Relaxed crystal structures

SrMg6Cd2 (P4/mmm), relaxed in r2SCAN:
{"group": "P4/mmm", "cell": {"a": 4.557, "c": 10.89}, "sites": [["Sr", "1a", 0, 0, 0], ["Mg", "1b", 0, 0, 0.5], ["Mg", "1d", 0.5, 0.5, 0.5], ["Mg", "4i", 0, 0.5, 0.2963], ["Cd", "2h", 0.5, 0.5, 0.1301]]}

Li2CdB2 (P-6m2), relaxed in r2SCAN:
{"group": "P-6m2", "cell": {"a": 2.987, "c": 8.42}, "sites": [["B", "1c", "1/3", "2/3", 0], ["B", "1e", "2/3", "1/3", 0], ["Li", "2g", 0, 0, 0.1753], ["Cd", "1d", "1/3", "2/3", 0.5]]}

Li4CdB4 (P-3m1), relaxed in r2SCAN:
{"group": "P-3m1", "cell": {"a": 3.006, "c": 14.365}, "sites": [["Cd", "1a", 0, 0, 0], ["Li", "2d", "1/3", "2/3", 0.1877], ["Li", "2d", "1/3", "2/3", 0.3899], ["B", "2c", 0, 0, 0.29], ["B", "2d", "1/3", "2/3", 0.7098]]}

Li2Ti3Ag4Cd (P4/mmm), relaxed in r2SCAN:
{"group": "P4/mmm", "cell": {"a": 3.001, "c": 18.617}, "sites": [["Ti", "1a", 0, 0, 0], ["Ti", "2h", 0.5, 0.5, 0.1007], ["Ag", "2g", 0, 0, 0.2057], ["Li", "2h", 0.5, 0.5, 0.2985], ["Ag", "2g", 0, 0, 0.3904], ["Cd", "1d", 0.5, 0.5, 0.5]]}

TiAu2Cd (Fm-3m), relaxed in PBEsol:
{"group": "Fm-3m", "cell": {"a": 6.508}, "sites": [["Ti", "4a", 0, 0, 0], ["Cd", "4b", 0.5, 0.5, 0.5], ["Au", "8c", 0.25, 0.25, 0.25]]}

Li9Nb3Cd2 (P4/mmm), relaxed in PBEsol:
{"group": "P4/mmm", "cell": {"a": 3.311, "c": 22.979}, "sites": [["Nb", "1a", 0, 0, 0], ["Nb", "2h", 0.5, 0.5, 0.0627], ["Li", "2g", 0, 0, 0.1401], ["Li", "2h", 0.5, 0.5, 0.2105], ["Li", "2g", 0, 0, 0.2873], ["Cd", "2h", 0.5, 0.5, 0.3545], ["Li", "2g", 0, 0, 0.423], ["Li", "1d", 0.5, 0.5, 0.5]]}

LaAgCd (P-62m), relaxed in r2SCAN:
{"group": "P-62m", "cell": {"a": 8.005, "c": 4.164}, "sites": [["La", "3f", 0.5902, 0, 0], ["Cd", "3g", 0.2504, 0, 0.5], ["Ag", "1a", 0, 0, 0], ["Ag", "2d", "1/3", "2/3", 0.5]]}

ScCuCd (P-62m), relaxed in PBEsol:
{"group": "P-62m", "cell": {"a": 7.212, "c": 3.542}, "sites": [["Sc", "3f", 0.5933, 0, 0], ["Cd", "3g", 0.263, 0, 0.5], ["Cu", "1a", 0, 0, 0], ["Cu", "2d", "1/3", "2/3", 0.5]]}

La3Mg2Ag3Cd (Amm2), relaxed in r2SCAN:
{"group": "Amm2", "cell": {"a": 4.332, "b": 13.657, "c": 7.908}, "sites": [["La", "2a", 0, 0, 0.586], ["La", "4d", 0, 0.2959, 0.7212], ["Cd", "2b", 0.5, 0, 0.2504], ["Mg", "4e", 0.5, 0.1175, 0.8927], ["Ag", "2a", 0, 0, 0.0015], ["Ag", "4e", 0.5, 0.3306, 0.0158]]}

LaCuCd (P-62m), relaxed in PBEsol:
{"group": "P-62m", "cell": {"a": 7.548, "c": 4.074}, "sites": [["La", "3f", 0.5849, 0, 0], ["Cd", "3g", 0.2417, 0, 0.5], ["Cu", "1a", 0, 0, 0], ["Cu", "2d", "1/3", "2/3", 0.5]]}

YAgCd (P-62m), relaxed in PBEsol:
{"group": "P-62m", "cell": {"a": 7.663, "c": 3.922}, "sites": [["Y", "3f", 0.5936, 0, 0], ["Cd", "3g", 0.2593, 0, 0.5], ["Ag", "1a", 0, 0, 0], ["Ag", "2d", "1/3", "2/3", 0.5]]}
